Relaxed surfaces of VAgCu2Te4 (P-42m)

Miller indices refer to the conventional cell with roughly a = 5.9 Å, c = 6.2 Å. A slab's termination, or an adsorbate's site, needn't be the most stable one. Unless it was free, the lattice is the bulk crystal's, which may come from another functional.

A (001) slab (6 Ag, 12 Cu, 24 Te and 6 V atoms), relaxed in r2SCAN+rVV10:
48
Lattice="8.3047 0 0 0 8.3047 0 0 0 33.3137" pbc="T T F"
Ag 0 0 7.561
Te 4.152 2.178 8.881
Te 4.152 6.126 8.881
Te 0 2.211 8.999
Te 0 6.093 8.999
V 0 0 10.432
Cu 2.123 2.085 10.402
Cu 6.182 2.085 10.402
V 4.152 4.152 10.447
Cu 2.123 6.22 10.402
Cu 6.182 6.22 10.402
Te 2.145 0 11.84
Te 6.159 0 11.84
Te 1.991 4.152 11.887
Te 6.314 4.152 11.887
Ag 0 0 13.521
Ag 4.152 4.152 13.541
Te 4.152 2.014 15.216
Te 0 2.142 15.2
Te 0 6.163 15.2
Te 4.152 6.291 15.216
V 0 0 16.649
Cu 2.072 2.08 16.657
Cu 6.233 2.08 16.657
V 4.152 4.152 16.665
Cu 2.072 6.224 16.657
Cu 6.233 6.224 16.657
Te 2.139 0 18.098
Te 6.166 0 18.098
Te 2.01 4.152 18.114
Te 6.294 4.152 18.114
Ag 0 0 19.773
Ag 4.152 4.152 19.793
Te 0 2.161 21.427
Te 0 6.143 21.427
Te 4.152 2.007 21.473
Te 4.152 6.298 21.473
V 0 0 22.867
Cu 2.067 2.03 22.912
Cu 6.237 2.03 22.912
V 4.152 4.152 22.881
Cu 2.067 6.275 22.912
Cu 6.237 6.275 22.912
Te 1.941 4.152 24.314
Te 6.364 4.152 24.314
Te 1.974 0 24.432
Te 6.331 0 24.432
Ag 4.152 4.152 25.753

A (001) slab (3 Ag, 6 Cu, 12 Te and 3 V atoms), relaxed in r2SCAN+rVV10 with the first 11 atoms held:
24
Lattice="5.8723 0 0 0 5.8723 0 0 0 31.6371" pbc="T T F"
Te 1.513 1.513 11.855
Te 4.359 4.359 11.855
Ag 0 0 13.531
Te 4.359 1.513 15.208
Te 1.513 4.359 15.208
V 0 0 16.657
Cu 2.936 0 16.657
Cu 0 2.936 16.657
Te 1.513 1.513 18.106
Te 4.359 4.359 18.106
Ag 0 0 19.782
Ag 0 0 7.491
Te 4.315 1.558 8.937
Te 1.558 4.315 8.937
V 0 0 10.423
Cu 2.936 0 10.393
Cu 0 2.936 10.393
Te 4.334 1.538 21.432
Te 1.538 4.334 21.432
V 0 0 22.827
Cu 2.936 0 22.918
Cu 0 2.936 22.918
Te 1.386 1.386 24.394
Te 4.486 4.486 24.394

A (100) slab (6 Ag, 12 Cu, 24 Te and 6 V atoms), relaxed in r2SCAN+rVV10:
48
Lattice="8.5768 0 0 0.5356 8.5601 0 0 0 32.1768" pbc="T T F"
Cu 0 0 7.66
Te 4.591 2.312 8.612
Te 4.522 6.248 8.612
Te 8.615 2.172 8.743
Te 0.498 6.388 8.743
Ag 2.384 2.085 10.179
Cu 6.537 2.16 10.223
V 4.556 4.28 10.197
Cu 2.576 6.4 10.223
Ag 6.728 6.475 10.179
V 0 0 10.257
Te 6.484 0.129 11.734
Te 6.663 4.209 11.724
Te 2.449 4.351 11.724
Te 2.629 8.431 11.734
Cu 4.556 4.28 13.136
Cu 0 0 13.158
Te 8.599 2.098 14.576
Te 4.539 2.191 14.573
Te 4.573 6.369 14.573
Te 0.514 6.462 14.576
V 0 0 16.088
Ag 2.283 2.135 16.088
Cu 6.567 2.14 16.088
V 4.556 4.28 16.089
Cu 2.546 6.42 16.088
Ag 6.83 6.425 16.088
Te 6.49 0.113 17.604
Te 6.652 4.171 17.601
Te 2.461 4.389 17.601
Te 2.622 8.447 17.604
Cu 0 0 19.041
Cu 4.556 4.28 19.019
Te 4.554 2.183 20.443
Te 4.559 6.377 20.443
Te 8.637 2.107 20.453
Te 0.475 6.453 20.453
V 4.556 4.28 21.92
V 0 0 21.98
Ag 2.326 2.03 21.998
Cu 6.585 2.109 21.954
Cu 2.528 6.451 21.954
Ag 6.786 6.53 21.998
Te 6.727 4.182 23.433
Te 2.386 4.378 23.433
Te 6.614 0.157 23.564
Te 2.498 8.403 23.564
Cu 4.556 4.28 24.516

A (111) slab (3 Ag, 6 Cu, 12 Te and 3 V atoms), relaxed in r2SCAN+rVV10 with the first 8 atoms held:
24
Lattice="8.3047 0 0 4.1523 7.5046 0 0 0 23.207" pbc="T T F"
Ag 4.152 0.306 10.739
Cu 6.228 4.058 10.739
Cu 10.381 4.058 10.739
Te 4.152 5.301 11.487
Te 8.305 5.23 11.594
Te 2.012 1.703 11.666
Te 6.292 1.703 11.666
V 4.152 2.91 12.468
Te 4.152 7.469 6.708
Cu 6.148 6.419 7.705
Cu 10.461 6.419 7.705
Ag 8.305 2.384 7.798
Te 4.152 0.108 8.007
Te 6.162 3.991 8.205
Te 10.447 3.991 8.205
V 8.305 5.202 9.001
Cu 2.064 1.749 14.204
Cu 6.241 1.749 14.204
Ag 4.152 5.513 14.196
Te 4.152 2.921 15.039
Te 8.305 2.978 15.125
Te 6.289 6.907 15.244
Te 10.321 6.907 15.244
V 8.305 0.574 15.722

A (112) slab (5 Ag, 10 Cu, 20 Te and 5 V atoms), relaxed in r2SCAN+rVV10 with the first 16 atoms held:
40
Lattice="8.3047 0 0 0 10.3945 0 0 0 25.7974" pbc="T T F"
Te 0 6.341 10.896
V 0 3.759 11.026
Te 4.152 6.239 10.973
Ag 4.152 8.957 11.026
Cu 2.076 2.101 12.274
Cu 6.228 2.101 12.274
Te 2.012 9.965 12.365
Te 6.292 9.965 12.365
Te 4.152 3.023 13.394
V 4.152 0.442 13.523
Te 0 2.921 13.471
Ag 0 5.639 13.523
Cu 2.076 9.178 14.772
Cu 6.228 9.178 14.772
Te 2.14 6.648 14.863
Te 6.164 6.648 14.863
Te 0 9.956 7.056
Te 2.157 6.252 7.323
Te 6.147 6.252 7.323
Cu 1.993 8.693 7.753
Cu 6.312 8.693 7.753
Te 4.152 9.768 8.422
V 4.152 7.162 8.562
Ag 0 1.452 8.934
Cu 2.071 5.444 9.726
Cu 6.233 5.444 9.726
Te 2.115 2.887 9.853
Te 6.189 2.887 9.853
Te 0 10.16 15.825
Ag 4.152 2.319 16.017
V 0 7.514 16.006
Te 4.152 9.992 15.967
Cu 2.094 5.844 17.275
Cu 6.211 5.844 17.275
Te 1.997 3.268 17.476
Te 6.308 3.268 17.476
V 4.152 4.24 18.254
Ag 0 9.27 18.304
Te 0 6.627 18.48
Te 4.152 6.705 18.572
